Relaxed structures: Zn0.1875Cd0.8125Se/Cd0.8125Mg0.1875S0.875Se0.125 on InP(001)

Each layer is strained to the substrate's lattice, and an alloy is one quasirandom cell.

Bulk Cd0.8125Mg0.1875S0.875Se0.125, strained in its (001) plane (13 Cd, 3 Mg, 14 S and 2 Se atoms), relaxed in r2SCAN+rVV10:
32
Lattice="8.3226 0 0 0 8.3226 0 0 0 11.6083" pbc="T T T"
Cd 4.15 4.182 0.742
Cd 0.005 8.295 0.743
Cd 4.156 8.301 0.727
Cd 0.012 4.189 0.759
S 2.089 4.211 2.214
S 6.233 4.21 2.2
S 2.089 8.277 2.209
S 6.233 8.273 2.197
Cd 2.083 2.087 3.602
Cd 6.239 2.079 3.614
Mg 2.142 6.241 3.563
Mg 6.178 6.242 3.571
Se 0.007 6.226 4.956
S 4.152 6.227 4.96
S 0.01 2.095 5.064
S 4.15 2.094 5.071
Cd 0.074 0.02 6.512
Cd 4.144 4.192 6.513
Cd 4.089 8.289 6.458
Cd 0.017 4.141 6.568
Se 6.228 0.003 7.986
S 2.095 4.216 8.036
S 6.227 4.159 7.98
S 2.097 8.269 8.041
Cd 2.085 2.084 9.439
Mg 2.082 6.24 9.431
Cd 6.239 2.14 9.509
Cd 6.244 6.184 9.502
S 0.018 2.088 10.934
S 4.144 2.088 10.929
S 0.074 6.233 10.854
S 4.089 6.233 10.851

A superlattice of the two layers (39 Cd, 5 Mg, 21 S, 27 Se and 4 Zn atoms), relaxed in r2SCAN:
96
Lattice="8.3226 0 0 0 8.3226 0 0 0 36.0816" pbc="T T T"
Zn 8.31 0.039 0.747
Cd 8.317 4.134 0.715
Cd 4.165 4.189 0.733
Cd 4.164 8.298 0.765
Se 1.953 0.006 2.219
Se 6.361 0.006 2.234
Se 2.068 4.166 2.316
Se 6.254 4.167 2.327
Cd 2.007 2.056 3.877
Cd 6.315 2.059 3.886
Cd 1.993 6.276 3.875
Cd 6.329 6.275 3.886
Se 4.159 2.077 5.377
Se 4.158 6.253 5.362
Se 0.003 2.086 5.606
Se 0.004 6.249 5.614
Zn 0.003 0.009 6.953
Zn 0.003 4.165 6.962
Cd 4.162 4.17 6.964
Cd 4.162 8.321 6.965
Se 1.966 0.002 8.41
Se 6.359 0.002 8.408
Se 1.962 4.168 8.434
Se 6.364 4.168 8.432
Cd 2.007 2.071 10.03
Cd 6.319 2.071 10.03
Cd 2.006 6.26 10.038
Cd 6.32 6.261 10.038
Se 4.163 2.086 11.534
Se 4.162 6.243 11.543
Se 0.002 1.978 11.738
Se 0.002 6.357 11.748
Cd 4.161 4.16 13.149
Zn 0.005 0.011 13.203
Cd 4.161 0.007 13.151
Cd 0.003 4.164 13.207
Se 6.342 0.013 14.647
Se 1.985 0.011 14.655
Se 2.101 4.157 14.779
Se 6.225 4.156 14.774
Cd 2.054 2.046 16.342
Cd 6.271 2.044 16.334
Cd 2.063 6.283 16.317
Cd 6.261 6.285 16.306
Se 4.166 2.053 17.913
Se 4.167 6.272 17.894
Se 8.318 6.255 17.937
Se 8.319 2.068 17.984
Cd 4.176 4.165 19.475
Cd 4.168 8.319 19.542
Cd 8.308 4.181 19.555
Cd 8.315 8.302 19.587
S 2.106 4.211 20.961
S 6.216 4.203 21.005
S 2.097 8.272 21.015
S 6.224 8.276 21.038
Mg 2.152 6.221 22.346
Cd 2.085 2.1 22.38
Cd 6.235 2.087 22.441
Mg 6.167 6.231 22.379
Se 0.012 6.219 23.733
S 4.145 6.22 23.755
S 0.023 2.094 23.86
S 4.136 2.093 23.873
Cd 0.077 0.008 25.298
Cd 4.14 4.19 25.311
Cd 4.086 8.284 25.252
Cd 0.018 4.146 25.357
Se 6.229 0 26.778
S 2.092 4.217 26.826
S 6.228 4.155 26.764
S 2.096 8.257 26.839
Cd 2.087 2.081 28.218
Mg 2.085 6.229 28.223
Cd 6.236 2.141 28.3
Cd 6.239 6.177 28.292
S 0.078 6.216 29.627
S 4.083 6.206 29.642
S 0.021 2.093 29.716
S 4.14 2.105 29.724
Cd 0.013 8.285 31.107
Cd 4.15 8.295 31.091
Cd 0.024 4.186 31.16
Cd 4.134 4.179 31.187
S 6.235 8.255 32.539
S 6.251 4.213 32.61
S 2.089 8.261 32.574
S 2.067 4.207 32.669
Mg 6.193 6.262 33.95
Cd 2.061 2.037 34.006
Cd 6.258 2.045 33.966
Mg 2.128 6.268 33.978
S 4.168 6.252 35.315
S 4.171 2.074 35.41
Se 8.313 6.365 35.384
S 8.308 1.954 35.478
